Relaxed structures: GaSb/In0.625Al0.375As0.625Sb0.375 on GaSb(001)

Each layer is strained to the substrate's lattice, and an alloy is one quasirandom cell.

A superlattice of the two layers (Al11As16Ga24In13Sb32), relaxed in r2SCAN:
96
Lattice="8.6394 0 0 0 8.6394 0 0 0 36.5728" pbc="T T T"
Ga 8.629 8.634 0.635
Ga 4.337 0.071 0.68
Ga 0.011 4.322 0.703
Ga 4.311 4.249 0.763
Sb 2.153 0.019 2.193
Sb 6.492 -0.001 2.222
Sb 2.146 4.3 2.268
Sb 6.494 4.32 2.255
Ga 2.136 2.142 3.787
Ga 6.502 2.154 3.775
Ga 2.161 6.495 3.75
Ga 6.481 6.485 3.774
Sb 4.321 2.153 5.3
Sb 8.637 2.152 5.34
Sb 0.007 6.486 5.307
Sb 4.315 6.486 5.306
Ga 4.319 0.001 6.85
Ga 4.317 4.318 6.846
Ga 0.002 4.326 6.858
Ga 0.001 8.632 6.862
Sb 2.162 4.322 8.402
Sb 6.477 4.323 8.397
Sb 2.162 8.638 8.393
Sb 6.477 8.636 8.387
Ga 2.16 2.153 9.937
Ga 6.478 2.15 9.93
Ga 2.16 6.487 9.942
Ga 6.477 6.49 9.935
Sb 4.322 2.145 11.474
Sb 8.636 2.144 11.474
Sb 4.323 6.496 11.476
Sb 8.634 6.494 11.481
Ga 4.318 0 13.048
Ga 4.327 4.321 12.98
Ga 8.628 4.315 12.99
Ga -0.001 0.003 13.053
Sb 2.163 4.322 14.491
Sb 6.472 4.313 14.531
Sb 2.163 -0.001 14.606
Sb 6.474 0.006 14.605
Ga 2.175 2.216 16.081
Ga 6.46 2.192 16.127
Ga 2.156 6.425 16.089
Ga 6.478 6.448 16.101
Sb 0.02 2.277 17.611
Sb 0.002 6.374 17.627
Sb 4.313 6.368 17.627
Sb 4.293 2.259 17.671
In 0.069 0.016 19.216
Al 4.319 4.337 19.346
Al 8.638 4.315 19.316
In 4.231 8.612 19.266
As 6.495 4.301 20.699
As 2.141 4.394 20.671
As 2.128 8.559 20.842
Sb 6.491 0.02 20.886
Al 2.055 6.441 22.129
In 2.159 2.194 22.244
Al 6.483 2.313 22.249
Al 6.574 6.327 22.166
As 8.631 6.42 23.543
Sb 4.317 6.437 23.583
As 4.446 2.222 23.66
As 8.516 2.207 23.651
In 8.526 8.606 25.092
In 4.46 0.079 25.209
In 8.609 4.343 25.205
In 4.35 4.261 25.321
As 2.123 4.28 26.717
Sb 2.134 0.046 26.755
As 6.516 4.392 26.84
As 6.531 8.574 26.863
Al 6.499 6.46 28.212
In 2.163 6.358 28.298
In 6.568 2.187 28.365
In 2.05 2.295 28.417
Sb 4.441 6.346 29.899
Sb 8.536 6.369 29.907
Sb 4.314 2.259 30.04
As 8.624 2.3 30.032
In 0.043 0.074 31.436
Al 8.6 4.254 31.545
In 4.252 8.573 31.557
Al 4.364 4.35 31.658
As 2.124 4.403 32.878
As 6.521 4.285 33.028
As 2.104 8.548 33.063
Sb 6.512 0.022 33.177
In 2.156 2.201 34.437
Al 2.029 6.429 34.355
Al 6.615 6.335 34.461
Al 6.489 2.293 34.563
Sb 4.3 6.437 35.816
As 4.393 2.204 35.921
As 8.571 2.201 35.926
As 0.026 6.428 35.86
